Relaxed structures from a DFT study of Re on Ga's site in GaN (P63mc)

They can include metastable forms and reference structures, such as a clean host or a free molecule. Learned potentials proposed many of the starting structures, and made any amorphous part.

A periodic cell (Ga149N150Re, charge +2, net moment 2 μB), relaxed in DD-r2SCAN (18.4% exact exchange):
300
Lattice="15.8551 0 0 -7.9275 13.7309 0 0 0 15.4707" pbc="T T T"
Ga 6.353 1.833 0
Ga 9.499 1.833 0
Ga 3.239 1.857 0.022
Ga 12.613 1.858 0.022
Ga -1.645 4.624 0.022
Ga 1.642 4.624 0.022
Ga 4.773 4.588 0.001
Ga 11.079 4.588 0.001
Ga -3.18 7.333 0
Ga -0.001 7.336 0.004
Ga 3.177 7.333 0
Ga 7.926 10.048 0.001
Ga -4.753 10.058 0
Ga -1.585 10.071 -0.001
Ga 1.582 10.071 -0.001
Ga 4.75 10.058 0
Ga -6.331 12.742 0.022
Ga 6.329 12.742 0.022
Ga -3.162 12.81 0.004
Ga -0.001 12.813 -0.001
Ga 3.159 12.81 0.004
N -0.001 1.831 1.876
N 3.172 1.833 1.947
N 6.341 1.832 1.942
N 9.512 1.832 1.941
N 12.68 1.833 1.947
N -1.59 4.578 1.947
N 1.587 4.578 1.947
N 4.754 4.577 1.943
N 7.926 4.577 1.941
N 11.098 4.577 1.943
N -3.173 7.323 1.942
N -0.001 7.322 1.945
N 3.17 7.323 1.942
N 6.341 7.323 1.941
N 9.511 7.323 1.941
N -4.759 10.069 1.942
N -1.587 10.069 1.942
N 1.585 10.069 1.942
N 4.756 10.069 1.942
N 7.926 10.071 1.943
N -6.344 12.813 1.947
N -3.173 12.816 1.945
N -0.001 12.816 1.942
N 3.171 12.816 1.945
N 6.341 12.813 1.947
Ga 1.63 0.889 2.601
Ga 4.772 0.91 2.589
Ga 7.926 0.914 2.581
Ga 11.08 0.91 2.589
Ga 14.222 0.889 2.6
Ga -0.001 3.715 2.6
Ga 3.181 3.669 2.596
Ga 6.345 3.663 2.581
Ga 9.508 3.663 2.581
Ga 12.671 3.669 2.596
Ga -1.59 6.425 2.589
Ga 1.587 6.425 2.589
Ga 4.758 6.411 2.581
Ga 7.926 6.408 2.579
Ga 11.094 6.411 2.581
Ga -3.171 9.155 2.581
Ga -0.001 9.159 2.581
Ga 3.168 9.155 2.581
Ga 6.34 9.15 2.581
Ga 9.512 9.15 2.581
Ga -4.745 11.889 2.589
Ga -1.583 11.898 2.581
Ga 1.58 11.898 2.581
Ga 4.742 11.889 2.589
Ga 7.926 11.887 2.596
N 1.579 0.919 4.519
N 4.753 0.916 4.525
N 7.926 0.916 4.522
N 11.099 0.916 4.525
N 14.274 0.919 4.519
N -0.001 3.656 4.519
N 3.169 3.661 4.528
N 6.34 3.661 4.522
N 9.512 3.661 4.522
N 12.684 3.661 4.528
N -1.586 6.406 4.525
N 1.583 6.406 4.525
N 4.755 6.408 4.522
N 7.926 6.408 4.521
N 11.098 6.408 4.522
N -3.173 9.154 4.522
N -0.001 9.154 4.522
N 3.17 9.154 4.522
N 6.341 9.155 4.522
N 9.512 9.155 4.522
N -4.759 11.902 4.525
N -1.587 11.901 4.522
N 1.585 11.901 4.522
N 4.756 11.902 4.525
N 7.926 11.901 4.528
Ga -0.001 1.831 5.172
Ga 3.176 1.833 5.166
Ga 6.344 1.833 5.16
Ga 9.509 1.833 5.16
Ga 12.677 1.833 5.166
Ga -1.592 4.581 5.166
Ga 1.589 4.581 5.166
Ga 4.761 4.58 5.161
Ga 7.926 4.579 5.157
Ga 11.092 4.58 5.161
Ga -3.175 7.325 5.16
Ga -0.001 7.327 5.162
Ga 3.172 7.325 5.16
Ga 6.342 7.323 5.157
Ga 9.51 7.323 5.157
Ga -4.758 10.066 5.16
Ga -1.587 10.07 5.158
Ga 1.584 10.07 5.158
Ga 4.755 10.066 5.16
Ga 7.926 10.063 5.161
Ga -6.342 12.809 5.166
Ga -3.169 12.814 5.162
Ga -0.001 12.815 5.158
Ga 3.166 12.814 5.162
Ga 6.34 12.809 5.166
N -0.001 1.831 7.11
N 3.168 1.83 7.106
N 6.34 1.831 7.102
N 9.512 1.831 7.102
N 12.685 1.83 7.106
N -1.585 4.576 7.106
N 1.582 4.576 7.106
N 4.755 4.577 7.102
N 7.926 4.577 7.1
N 11.097 4.577 7.102
N -3.173 7.323 7.102
N -0.001 7.323 7.103
N 3.17 7.323 7.102
N 6.341 7.323 7.1
N 9.512 7.323 7.1
N -4.758 10.07 7.102
N -1.587 10.069 7.1
N 1.584 10.069 7.1
N 4.755 10.07 7.102
N 7.926 10.07 7.102
N -6.344 12.818 7.106
N -3.172 12.816 7.103
N -0.001 12.816 7.1
N 3.17 12.816 7.103
N 6.341 12.818 7.106
Ga 1.587 0.914 7.741
Ga 4.759 0.914 7.734
Ga 7.926 0.914 7.734
Ga 11.093 0.914 7.734
Ga 14.266 0.914 7.741
Ga -0.001 3.665 7.741
Ga 3.173 3.664 7.735
Ga 6.343 3.662 7.734
Ga 9.51 3.662 7.734
Ga 12.679 3.664 7.734
Ga -1.588 6.413 7.734
Ga 1.585 6.413 7.734
Ga 4.757 6.409 7.734
Ga 7.926 6.408 7.733
Ga 11.096 6.409 7.734
Ga -3.171 9.155 7.734
Ga -0.001 9.156 7.734
Ga 3.169 9.155 7.734
Ga 6.34 9.152 7.734
Ga 9.512 9.152 7.734
Ga -4.754 11.897 7.734
Ga -1.585 11.899 7.734
Ga 1.582 11.899 7.734
Ga 4.751 11.897 7.734
Ga 7.926 11.896 7.735
N 1.585 0.915 9.694
N 4.757 0.915 9.681
N 7.926 0.915 9.679
N 11.095 0.915 9.68
N 14.267 0.915 9.694
N -0.001 3.663 9.694
N 3.171 3.663 9.682
N 6.341 3.662 9.679
N 9.511 3.662 9.679
N 12.681 3.663 9.682
N -1.587 6.41 9.681
N 1.584 6.41 9.68
N 4.755 6.408 9.679
N 7.926 6.408 9.678
N 11.097 6.408 9.679
N -3.172 9.155 9.679
N -0.001 9.155 9.679
N 3.169 9.155 9.679
N 6.34 9.154 9.679
N 9.512 9.154 9.679
N -4.757 11.899 9.681
N -1.586 11.9 9.679
N 1.584 11.9 9.679
N 4.754 11.899 9.68
N 7.926 11.898 9.682
Ga -0.001 1.831 10.298
Ga 3.181 1.834 10.302
Ga 6.345 1.832 10.308
Ga 9.508 1.832 10.308
Ga 12.671 1.834 10.302
Ga -1.596 4.585 10.302
Ga 1.593 4.585 10.302
Ga 4.761 4.581 10.309
Ga 7.926 4.579 10.309
Ga 11.091 4.581 10.309
Ga -3.176 7.326 10.308
Ga -0.001 7.328 10.308
Ga 3.173 7.326 10.308
Ga 6.342 7.323 10.309
Ga 9.51 7.323 10.31
Ga -4.757 10.065 10.308
Ga -1.586 10.07 10.309
Ga 1.584 10.07 10.309
Ga 4.754 10.065 10.308
Ga 7.926 10.062 10.309
Ga -6.341 12.804 10.302
Ga -3.168 12.813 10.308
Ga -0.001 12.815 10.309
Ga 3.166 12.813 10.308
Ga 6.338 12.804 10.302
N -0.001 1.831 12.289
N 3.176 1.834 12.262
N 6.342 1.832 12.256
N 9.51 1.832 12.256
N 12.676 1.834 12.262
N -1.593 4.581 12.262
N 1.59 4.581 12.261
N 4.756 4.578 12.258
N 7.926 4.578 12.256
N 11.096 4.578 12.258
N -3.174 7.324 12.256
N -0.001 7.324 12.257
N 3.171 7.324 12.256
N 6.341 7.323 12.256
N 9.511 7.323 12.256
N -4.758 10.068 12.256
N -1.587 10.07 12.256
N 1.584 10.07 12.256
N 4.756 10.068 12.256
N 7.926 10.068 12.258
N -6.343 12.808 12.262
N -3.172 12.815 12.257
N -0.001 12.816 12.256
N 3.169 12.815 12.257
N 6.34 12.808 12.261
Ga 1.608 0.902 12.817
Ga 14.244 0.902 12.817
Ga -0.001 3.69 12.817
Ga 4.769 0.911 12.882
Ga 7.926 0.913 12.885
Ga 11.083 0.911 12.882
Ga 3.181 3.668 12.884
Ga 6.345 3.663 12.887
Ga 9.508 3.663 12.887
Ga 12.672 3.668 12.884
Ga -1.59 6.423 12.882
Ga 1.587 6.422 12.882
Ga 4.758 6.411 12.887
Ga 7.926 6.408 12.888
Ga 11.094 6.411 12.887
Ga -3.171 9.155 12.885
Ga -0.001 9.159 12.887
Ga 3.168 9.155 12.885
Ga 6.339 9.15 12.887
Ga 9.513 9.15 12.887
Ga -4.747 11.891 12.882
Ga -1.583 11.898 12.887
Ga 1.58 11.898 12.887
Ga 4.744 11.891 12.882
Ga 7.926 11.888 12.884
N 1.578 0.919 14.844
N 4.757 0.911 14.832
N 7.926 0.912 14.832
N 11.095 0.911 14.832
N 14.275 0.919 14.844
N -0.001 3.654 14.844
N 3.17 3.662 14.837
N 6.341 3.66 14.834
N 9.511 3.66 14.834
N 12.682 3.662 14.837
N -1.584 6.412 14.832
N 1.581 6.412 14.832
N 4.753 6.409 14.834
N 7.926 6.408 14.834
N 11.099 6.409 14.834
N -3.169 9.156 14.832
N -0.001 9.155 14.834
N 3.167 9.156 14.832
N 6.338 9.155 14.834
N 9.514 9.155 14.834
N -4.753 11.901 14.832
N -1.586 11.9 14.834
N 1.584 11.9 14.834
N 4.75 11.901 14.832
N 7.926 11.9 14.837
Re -0.001 1.831 15.41
Ga 7.926 4.58 15.469
Ga 6.343 7.322 15.469
Ga 9.51 7.322 15.469

A periodic cell (Ga149N150Re, charge +1, net moment 1 μB), relaxed in DD-r2SCAN (18.4% exact exchange):
300
Lattice="15.8551 0 0 -7.9275 13.7309 0 0 0 15.4707" pbc="T T T"
Ga 6.355 1.833 0.002
Ga 9.499 1.833 0.002
Ga 3.239 1.853 0.026
Ga 12.614 1.853 0.026
Ga -1.607 4.602 0.019
Ga 1.606 4.602 0.019
Ga 4.765 4.586 0.001
Ga 7.927 4.581 0
Ga 11.089 4.586 0.001
Ga -3.174 7.326 0
Ga -0.001 7.327 0.001
Ga 3.173 7.326 0
Ga 6.343 7.324 -0.001
Ga 9.511 7.324 -0.001
Ga -4.75 10.057 0.001
Ga -1.584 10.068 0
Ga 1.582 10.068 0
Ga 4.749 10.057 0.001
Ga 7.927 10.059 0
Ga -6.321 12.757 0.019
Ga -3.161 12.812 0.003
Ga -0.001 12.813 0
Ga 3.159 12.811 0.003
Ga 6.319 12.757 0.019
N -0.001 1.833 1.885
N 6.342 1.831 1.945
N 9.512 1.831 1.945
N -1.59 4.578 1.95
N 1.588 4.578 1.95
N 4.756 4.577 1.945
N 7.927 4.578 1.943
N 11.098 4.577 1.945
N -3.171 7.323 1.944
N -0.001 7.322 1.944
N 3.17 7.323 1.944
N 6.341 7.324 1.943
N 9.512 7.324 1.943
N -4.756 10.069 1.944
N -1.586 10.069 1.943
N 1.585 10.069 1.943
N 4.755 10.069 1.944
N 7.927 10.07 1.943
N -6.34 12.809 1.946
N -3.171 12.816 1.945
N -0.001 12.816 1.944
N 3.17 12.816 1.945
N 6.339 12.809 1.946
N 3.175 1.832 1.954
N 12.678 1.832 1.954
Ga 1.592 0.906 2.578
Ga 4.765 0.912 2.589
Ga 7.927 0.914 2.582
Ga 11.089 0.912 2.589
Ga 14.262 0.906 2.578
Ga -0.001 3.669 2.571
Ga 3.176 3.666 2.591
Ga 6.343 3.663 2.581
Ga 9.51 3.663 2.581
Ga 12.678 3.666 2.591
Ga -1.587 6.414 2.585
Ga 1.585 6.414 2.585
Ga 4.757 6.41 2.58
Ga 7.927 6.409 2.579
Ga 11.097 6.41 2.58
Ga -3.17 9.153 2.58
Ga -0.001 9.155 2.579
Ga 3.168 9.153 2.58
Ga 6.34 9.152 2.58
Ga 9.513 9.152 2.58
Ga -4.748 11.894 2.587
Ga -1.583 11.898 2.58
Ga 1.582 11.898 2.58
Ga 4.747 11.894 2.587
Ga 7.927 11.893 2.588
N 1.581 0.918 4.515
N 4.756 0.915 4.528
N 7.927 0.915 4.524
N 11.098 0.915 4.528
N 14.273 0.918 4.515
N -0.001 3.658 4.516
N 3.17 3.662 4.529
N 6.341 3.662 4.523
N 9.512 3.662 4.523
N 12.683 3.662 4.529
N -1.586 6.407 4.526
N 1.584 6.407 4.526
N 4.756 6.408 4.523
N 7.927 6.408 4.522
N 11.098 6.408 4.523
N -3.172 9.154 4.523
N -0.001 9.154 4.522
N 3.17 9.154 4.523
N 6.342 9.155 4.522
N 9.512 9.155 4.522
N -4.757 11.901 4.526
N -1.586 11.9 4.523
N 1.585 11.9 4.523
N 4.756 11.901 4.526
N 7.927 11.902 4.526
Ga -0.001 1.833 5.162
Ga 3.171 1.831 5.159
Ga 6.343 1.832 5.159
Ga 9.511 1.832 5.159
Ga 12.683 1.831 5.159
Ga -1.585 4.577 5.159
Ga 1.584 4.577 5.159
Ga 4.759 4.579 5.159
Ga 7.927 4.578 5.157
Ga 11.095 4.579 5.159
Ga -3.173 7.324 5.158
Ga -0.001 7.325 5.159
Ga 3.171 7.324 5.158
Ga 6.342 7.323 5.157
Ga 9.512 7.323 5.157
Ga -4.757 10.068 5.158
Ga -1.586 10.069 5.157
Ga 1.584 10.069 5.157
Ga 4.756 10.068 5.158
Ga 7.927 10.067 5.158
Ga -6.342 12.816 5.16
Ga -3.169 12.814 5.16
Ga -0.001 12.815 5.158
Ga 3.168 12.814 5.16
Ga 6.341 12.816 5.16
N -0.001 1.83 7.107
N 3.168 1.829 7.104
N 6.342 1.832 7.102
N 9.512 1.832 7.102
N 12.686 1.829 7.104
N -1.584 4.576 7.104
N 1.582 4.576 7.104
N 4.757 4.578 7.102
N 7.927 4.578 7.101
N 11.097 4.578 7.102
N -3.172 7.323 7.101
N -0.001 7.324 7.101
N 3.171 7.323 7.101
N 6.342 7.324 7.101
N 9.512 7.324 7.101
N -4.757 10.069 7.102
N -1.586 10.069 7.101
N 1.585 10.069 7.101
N 4.756 10.069 7.102
N 7.927 10.07 7.101
N -6.343 12.819 7.104
N -3.171 12.815 7.103
N -0.001 12.816 7.101
N 3.17 12.815 7.103
N 6.341 12.819 7.104
Ga 1.585 0.916 7.741
Ga 4.758 0.915 7.732
Ga 7.927 0.915 7.734
Ga 11.095 0.915 7.732
Ga 14.269 0.916 7.741
Ga -0.001 3.661 7.74
Ga 3.172 3.663 7.731
Ga 6.342 3.663 7.735
Ga 9.511 3.663 7.735
Ga 12.681 3.663 7.731
Ga -1.586 6.41 7.732
Ga 1.585 6.41 7.732
Ga 4.757 6.409 7.734
Ga 7.927 6.408 7.734
Ga 11.097 6.409 7.734
Ga -3.171 9.154 7.733
Ga -0.001 9.155 7.734
Ga 3.17 9.154 7.733
Ga 6.341 9.153 7.734
Ga 9.512 9.153 7.734
Ga -4.755 11.899 7.733
Ga -1.585 11.899 7.734
Ga 1.583 11.899 7.734
Ga 4.754 11.899 7.733
Ga 7.927 11.898 7.732
N 1.583 0.917 9.695
N 4.759 0.915 9.678
N 7.927 0.915 9.679
N 11.095 0.915 9.678
N 14.27 0.917 9.695
N -0.001 3.658 9.694
N 3.173 3.663 9.677
N 6.342 3.662 9.68
N 9.512 3.662 9.68
N 12.681 3.663 9.677
N -1.586 6.409 9.678
N 1.585 6.409 9.678
N 4.756 6.409 9.679
N 7.927 6.408 9.679
N 11.097 6.409 9.679
N -3.171 9.154 9.678
N -0.001 9.154 9.679
N 3.17 9.154 9.678
N 6.341 9.154 9.679
N 9.512 9.154 9.679
N -4.755 11.899 9.679
N -1.586 11.9 9.679
N 1.584 11.9 9.679
N 4.754 11.899 9.679
N 7.927 11.898 9.679
Ga -0.001 1.831 10.321
Ga 3.181 1.836 10.302
Ga 6.344 1.832 10.31
Ga 9.509 1.832 10.31
Ga 12.673 1.836 10.302
Ga -1.593 4.582 10.305
Ga 1.592 4.582 10.305
Ga 4.759 4.58 10.311
Ga 7.927 4.579 10.312
Ga 11.094 4.58 10.311
Ga -3.173 7.324 10.31
Ga -0.001 7.325 10.31
Ga 3.172 7.324 10.31
Ga 6.342 7.323 10.311
Ga 9.512 7.323 10.311
Ga -4.756 10.066 10.309
Ga -1.586 10.069 10.311
Ga 1.584 10.069 10.311
Ga 4.755 10.066 10.309
Ga 7.927 10.065 10.311
Ga -6.341 12.806 10.303
Ga -3.169 12.815 10.31
Ga -0.001 12.815 10.311
Ga 3.167 12.815 10.31
Ga 6.339 12.806 10.303
N -0.001 1.828 12.316
N 3.185 1.837 12.253
N 6.345 1.833 12.256
N 9.509 1.833 12.256
N 12.669 1.837 12.253
N -1.595 4.582 12.253
N 1.594 4.582 12.253
N 4.758 4.578 12.258
N 7.927 4.579 12.257
N 11.096 4.578 12.258
N -3.174 7.324 12.256
N -0.001 7.322 12.257
N 3.172 7.324 12.256
N 6.342 7.324 12.257
N 9.512 7.324 12.257
N -4.756 10.066 12.256
N -1.586 10.069 12.257
N 1.585 10.069 12.257
N 4.755 10.066 12.256
N 7.927 10.07 12.259
N -6.339 12.805 12.255
N -3.17 12.816 12.257
N -0.001 12.816 12.257
N 3.169 12.816 12.257
N 6.338 12.805 12.255
Ga 1.623 0.898 12.837
Ga 14.23 0.898 12.837
Ga 4.77 0.914 12.887
Ga 7.927 0.915 12.888
Ga 11.084 0.914 12.887
Ga -0.001 3.7 12.861
Ga 3.177 3.668 12.89
Ga 6.344 3.663 12.89
Ga 9.51 3.663 12.89
Ga 12.677 3.668 12.89
Ga -1.59 6.416 12.886
Ga 1.588 6.416 12.886
Ga 4.758 6.41 12.889
Ga 7.927 6.409 12.89
Ga 11.096 6.41 12.889
Ga -3.17 9.153 12.888
Ga -0.001 9.155 12.889
Ga 3.168 9.153 12.888
Ga 6.34 9.152 12.889
Ga 9.513 9.152 12.889
Ga -4.747 11.891 12.885
Ga -1.583 11.898 12.889
Ga 1.582 11.898 12.889
Ga 4.745 11.891 12.885
Ga 7.927 11.895 12.887
N 1.656 0.895 14.827
N 4.772 0.912 14.834
N 7.927 0.912 14.834
N 11.082 0.912 14.834
N 14.198 0.895 14.827
N -0.001 3.684 14.826
N 3.17 3.665 14.839
N 6.342 3.662 14.836
N 9.512 3.662 14.836
N 12.683 3.665 14.839
N -1.586 6.41 14.833
N 1.585 6.41 14.833
N 4.756 6.411 14.835
N 7.927 6.41 14.835
N 11.098 6.411 14.835
N -3.168 9.152 14.834
N -0.001 9.152 14.835
N 3.167 9.152 14.834
N 6.34 9.157 14.835
N 9.513 9.157 14.835
N -4.745 11.891 14.833
N -1.584 11.898 14.835
N 1.583 11.898 14.835
N 4.744 11.891 14.833
N 7.927 11.908 14.837
Re -0.001 1.751 15.313

A periodic cell (Ga149N150Re), relaxed in DD-r2SCAN (18.4% exact exchange):
300
Lattice="15.8551 0 0 -7.9275 13.7309 0 0 0 15.4707" pbc="T T T"
Ga 3.173 1.829 0.004
Ga 6.339 1.829 0.004
Ga 12.683 1.831 -0.001
Ga -1.587 4.577 0
Ga 11.098 4.577 0
Ga -3.172 7.323 0
Ga -0.001 7.323 -0.002
Ga 3.171 7.324 -0.001
Ga 6.341 7.324 -0.001
Ga 9.513 7.323 -0.002
Ga 1.585 10.069 -0.001
Ga 4.756 10.069 -0.001
Ga 7.926 10.069 -0.001
Ga -3.172 12.819 0.004
Ga 3.171 12.815 -0.001
Ga 6.341 12.815 -0.001
N -0.003 1.832 1.94
N 9.515 1.832 1.94
N 12.683 1.832 1.943
N -1.587 4.577 1.944
N 1.582 4.579 1.94
N 4.756 4.581 1.938
N 7.929 4.579 1.94
N 11.098 4.577 1.944
N -3.172 7.323 1.944
N -0.001 7.323 1.943
N 3.171 7.324 1.944
N 6.341 7.324 1.944
N 9.513 7.323 1.943
N -4.757 10.066 1.94
N -1.586 10.066 1.94
N 1.585 10.069 1.944
N 4.756 10.069 1.944
N 7.926 10.069 1.944
N -6.346 12.814 1.938
N 0.003 12.814 1.938
N 3.171 12.815 1.944
N 6.341 12.815 1.944
N 3.174 1.829 1.956
N 6.338 1.829 1.956
N -3.172 12.82 1.956
Ga 1.578 0.912 2.569
Ga 4.756 0.915 2.603
Ga 7.934 0.912 2.569
Ga 11.099 0.915 2.575
Ga 14.268 0.915 2.575
Ga -0.001 3.662 2.576
Ga 3.17 3.669 2.569
Ga 6.342 3.669 2.569
Ga 9.513 3.662 2.576
Ga 12.683 3.662 2.577
Ga -1.586 6.408 2.577
Ga 1.584 6.409 2.575
Ga 4.756 6.409 2.578
Ga 7.927 6.409 2.575
Ga 11.098 6.408 2.577
Ga -3.172 9.153 2.576
Ga 0 9.153 2.575
Ga 3.171 9.154 2.578
Ga 6.341 9.154 2.578
Ga 9.511 9.153 2.575
Ga -4.764 11.896 2.569
Ga -1.58 11.896 2.569
Ga 1.586 11.9 2.578
Ga 4.756 11.9 2.578
Ga 7.926 11.9 2.578
N 1.569 0.909 4.51
N 7.943 0.909 4.51
N 11.102 0.914 4.52
N 14.265 0.914 4.52
N -0.001 3.662 4.522
N 3.168 3.679 4.51
N 6.343 3.679 4.51
N 9.513 3.662 4.522
N 12.683 3.662 4.522
N -1.586 6.408 4.522
N 1.584 6.412 4.52
N 4.756 6.41 4.523
N 7.927 6.412 4.52
N 11.098 6.408 4.522
N -3.172 9.154 4.522
N 0.003 9.151 4.52
N 3.171 9.154 4.523
N 6.341 9.154 4.523
N 9.509 9.151 4.52
N -4.771 11.89 4.51
N -1.572 11.89 4.51
N 1.586 11.899 4.523
N 4.756 11.899 4.523
N 7.925 11.899 4.523
N 4.756 0.915 4.59
Ga 3.131 1.854 5.136
Ga 6.381 1.854 5.136
Ga -3.172 12.77 5.136
Ga -0.009 1.83 5.154
Ga 9.521 1.83 5.154
Ga 12.683 1.831 5.155
Ga -1.587 4.578 5.156
Ga 1.581 4.585 5.154
Ga 4.756 4.578 5.158
Ga 7.93 4.585 5.154
Ga 11.099 4.577 5.156
Ga -3.172 7.322 5.156
Ga -0.001 7.323 5.155
Ga 3.17 7.324 5.156
Ga 6.341 7.324 5.156
Ga 9.512 7.323 5.155
Ga -4.762 10.063 5.154
Ga -1.582 10.063 5.154
Ga 1.586 10.069 5.156
Ga 4.756 10.069 5.156
Ga 7.926 10.069 5.156
Ga -6.344 12.815 5.158
Ga 0 12.815 5.158
Ga 3.171 12.815 5.156
Ga 6.34 12.815 5.156
N -0.023 1.834 7.098
N 9.534 1.834 7.098
N 12.683 1.833 7.1
N 3.071 1.888 7.071
N 6.441 1.888 7.071
N -1.589 4.579 7.1
N 1.571 4.594 7.098
N 4.756 4.575 7.105
N 7.941 4.594 7.098
N 11.1 4.579 7.1
N -3.172 7.32 7.1
N -0.002 7.322 7.1
N 3.17 7.324 7.101
N 6.342 7.324 7.101
N 9.514 7.322 7.1
N -4.765 10.049 7.098
N -1.578 10.049 7.098
N 1.586 10.069 7.101
N 4.756 10.069 7.101
N 7.926 10.069 7.101
N -3.172 12.701 7.071
N -6.341 12.816 7.105
N -0.002 12.816 7.105
N 3.172 12.815 7.101
N 6.34 12.815 7.101
Re 4.756 0.915 7.53
Ga 11.107 0.915 7.737
Ga 14.259 0.915 7.737
Ga -0.005 3.664 7.735
Ga 9.517 3.664 7.735
Ga 12.683 3.662 7.735
Ga -1.587 6.407 7.735
Ga 1.581 6.416 7.737
Ga 4.756 6.411 7.736
Ga 7.931 6.416 7.737
Ga 11.098 6.407 7.735
Ga -3.172 9.149 7.735
Ga 0.005 9.146 7.737
Ga 9.507 9.146 7.737
Ga 3.172 9.155 7.735
Ga 6.34 9.155 7.735
Ga 1.587 11.899 7.736
Ga 4.756 11.899 7.735
Ga 7.924 11.899 7.736
Ga 1.544 0.916 7.751
Ga 7.967 0.916 7.751
Ga 3.149 3.696 7.751
Ga 6.362 3.696 7.751
Ga -4.777 11.865 7.751
Ga -1.567 11.865 7.751
N 1.577 0.914 9.687
N 4.756 0.915 9.655
N 7.934 0.914 9.687
N 11.099 0.915 9.682
N 14.267 0.915 9.682
N -0.001 3.662 9.68
N 3.168 3.669 9.687
N 6.344 3.669 9.687
N 9.513 3.662 9.68
N 12.683 3.661 9.68
N -1.586 6.408 9.68
N 1.584 6.409 9.682
N 4.756 6.409 9.681
N 7.928 6.409 9.682
N 11.098 6.408 9.68
N -3.172 9.153 9.68
N 0 9.153 9.682
N 3.171 9.154 9.68
N 6.341 9.154 9.68
N 9.512 9.153 9.682
N -4.762 11.894 9.687
N -1.582 11.894 9.687
N 1.585 11.9 9.681
N 4.756 11.9 9.68
N 7.926 11.9 9.681
Ga -0.003 1.833 10.319
Ga 3.182 1.824 10.298
Ga 6.33 1.824 10.298
Ga 9.515 1.833 10.319
Ga 12.683 1.831 10.316
Ga -1.587 4.577 10.313
Ga 1.582 4.578 10.319
Ga 4.756 4.578 10.319
Ga 7.93 4.578 10.319
Ga 11.099 4.577 10.313
Ga -3.172 7.322 10.313
Ga -0.001 7.323 10.316
Ga 3.17 7.324 10.314
Ga 6.341 7.324 10.314
Ga 9.513 7.323 10.316
Ga -4.757 10.066 10.319
Ga -1.587 10.066 10.319
Ga 1.585 10.069 10.314
Ga 4.756 10.069 10.314
Ga 7.927 10.069 10.314
Ga -6.343 12.815 10.319
Ga -3.172 12.829 10.298
Ga 0 12.815 10.319
Ga 3.171 12.815 10.314
Ga 6.341 12.815 10.314
N -0.002 1.832 12.262
N 3.17 1.831 12.254
N 6.341 1.831 12.254
N 9.514 1.832 12.262
N 12.683 1.831 12.26
N -1.587 4.577 12.258
N 1.584 4.578 12.262
N 4.756 4.577 12.263
N 7.928 4.578 12.262
N 11.098 4.577 12.258
N -3.172 7.323 12.258
N -0.001 7.323 12.26
N 3.17 7.324 12.259
N 6.341 7.324 12.259
N 9.513 7.323 12.26
N -4.757 10.068 12.262
N -1.586 10.068 12.262
N 1.585 10.069 12.259
N 4.756 10.069 12.258
N 7.926 10.069 12.259
N -6.343 12.815 12.263
N -3.172 12.816 12.254
N 0 12.815 12.263
N 3.171 12.815 12.259
N 6.341 12.815 12.259
Ga 1.588 0.918 12.891
Ga 4.756 0.915 12.888
Ga 7.924 0.918 12.891
Ga 11.098 0.915 12.893
Ga 14.268 0.915 12.893
Ga -0.002 3.662 12.893
Ga 3.17 3.658 12.891
Ga 6.342 3.658 12.891
Ga 9.514 3.662 12.893
Ga 12.683 3.662 12.892
Ga -1.586 6.408 12.892
Ga 1.585 6.409 12.893
Ga 4.756 6.408 12.892
Ga 7.927 6.409 12.893
Ga 11.098 6.408 12.892
Ga -3.172 9.152 12.893
Ga 0 9.154 12.893
Ga 3.171 9.154 12.892
Ga 6.341 9.154 12.892
Ga 9.512 9.154 12.893
Ga -4.754 11.902 12.891
Ga -1.59 11.902 12.891
Ga 1.585 11.9 12.892
Ga 4.756 11.9 12.892
Ga 7.926 11.9 12.892
N 1.586 0.917 14.838
N 4.756 0.915 14.838
N 7.925 0.917 14.838
N 11.098 0.915 14.837
N 14.268 0.915 14.837
N -0.002 3.662 14.837
N 3.17 3.66 14.838
N 6.342 3.66 14.838
N 9.514 3.662 14.837
N 12.683 3.662 14.837
N -1.586 6.408 14.837
N 1.585 6.409 14.837
N 4.756 6.409 14.836
N 7.926 6.409 14.837
N 11.098 6.408 14.837
N -3.172 9.152 14.837
N 0 9.154 14.837
N 3.171 9.154 14.837
N 6.341 9.154 14.837
N 9.511 9.154 14.837
N -4.755 11.901 14.838
N -1.588 11.901 14.838
N 1.586 11.899 14.836
N 4.756 11.9 14.837
N 7.925 11.899 14.836
Ga -0.001 1.831 15.467
Ga 9.513 1.831 15.467
Ga 1.584 4.577 15.467
Ga 4.756 4.578 15.465
Ga 7.928 4.577 15.467
Ga -4.757 10.068 15.467
Ga -1.586 10.068 15.467
Ga -6.344 12.815 15.465
Ga 0 12.815 15.465
